Relaxed crystal structures

Bi5Ga2O12 (C2/m), relaxed in r2SCAN:
{"group": "C2/m", "cell": {"a": 12.502, "b": 6.081, "c": 7.065, "beta": 107.21}, "sites": [["Bi", "2a", 0, 0, 0], ["Bi", "4i", 0.3152, 0, 0.6605], ["Bi", "4i", 0.3177, 0, 0.1504], ["Ga", "4h", 0, 0.2355, 0.5], ["O", "4i", -0.0005, 0, 0.3105], ["O", "4i", 0.5002, 0, 0.6862], ["O", "8j", 0.1309, 0.235, 0.0679], ["O", "8j", 0.1636, 0.2719, 0.5862]]}

Bi5Os2O12 (C2/m), relaxed in r2SCAN:
{"group": "C2/m", "cell": {"a": 13.167, "b": 5.716, "c": 7.9, "beta": 110.24}, "sites": [["Bi", "2a", 0, 0, 0], ["Bi", "4i", 0.3017, 0, 0.1543], ["Bi", "4i", 0.3063, 0, 0.6803], ["Os", "4h", 0, 0.2202, 0.5], ["O", "4i", 0.0096, 0, 0.3106], ["O", "4i", 0.4981, 0, 0.657], ["O", "8j", 0.1532, 0.2484, 0.0921], ["O", "8j", 0.1595, 0.2427, 0.6117]]}

Eu5Ru2O12 (C2/m), relaxed in r2SCAN:
{"group": "C2/m", "cell": {"a": 12.58, "b": 5.85, "c": 7.477, "beta": 107.49}, "sites": [["Eu", "2a", 0, 0, 0], ["Eu", "4i", 0.306, 0, 0.143], ["Eu", "4i", 0.3113, 0, 0.6691], ["Ru", "4h", 0, 0.2365, 0.5], ["O", "4i", 0.001, 0, 0.6879], ["O", "4i", 0.4991, 0, 0.3242], ["O", "8j", 0.1543, 0.2507, 0.0762], ["O", "8j", 0.1605, 0.2565, 0.5794]]}

Ac5Ir2O12 (C2/m), relaxed in r2SCAN:
{"group": "C2/m", "cell": {"a": 13.246, "b": 6.327, "c": 7.957, "beta": 107.01}, "sites": [["Ac", "2a", 0, 0, 0], ["Ac", "4i", 0.3056, 0, 0.6627], ["Ac", "4i", 0.3109, 0, 0.1447], ["Ir", "4h", 0, 0.2454, 0.5], ["O", "4i", 0, 0, 0.3424], ["O", "4i", 0.4982, 0, 0.659], ["O", "8j", 0.1544, 0.2478, 0.0796], ["O", "8j", 0.1552, 0.2611, 0.5769]]}

Y5Os2O12 (C2/m), relaxed in r2SCAN:
{"group": "C2/m", "cell": {"a": 12.459, "b": 5.627, "c": 7.448, "beta": 107.7}, "sites": [["Y", "2a", 0, 0, 0], ["Y", "4i", 0.302, 0, 0.1415], ["Y", "4i", 0.3118, 0, 0.6711], ["Os", "4h", 0, 0.2201, 0.5], ["O", "4i", 0.0008, 0, 0.2962], ["O", "4i", 0.4988, 0, 0.3257], ["O", "8j", 0.1533, 0.2517, 0.0734], ["O", "8j", 0.165, 0.2504, 0.5844]]}
